Relaxed crystal structures

CeCoSi3 (I4mm), relaxed in PBEsol:
{"group": "I4mm", "cell": {"a": 4.071, "c": 9.417}, "sites": [["Ce", "2a", 0, 0, 0], ["Co", "2a", 0, 0, 0.3389], ["Si", "2a", 0, 0, 0.5744], ["Si", "4b", 0, 0.5, 0.2404]]}

ThFeSi3 (I4mm), relaxed in r2SCAN:
{"group": "I4mm", "cell": {"a": 4.139, "c": 9.64}, "sites": [["Th", "2a", 0, 0, 0], ["Fe", "2a", 0, 0, 0.3375], ["Si", "2a", 0, 0, 0.5695], ["Si", "4b", 0, 0.5, 0.2392]]}

NdFeSi3 (I4mm), relaxed in r2SCAN:
{"group": "I4mm", "cell": {"a": 4.114, "c": 9.702}, "sites": [["Nd", "2a", 0, 0, 0], ["Fe", "2a", 0, 0, 0.3408], ["Si", "2a", 0, 0, 0.5702], ["Si", "4b", 0, 0.5, 0.2446]]}
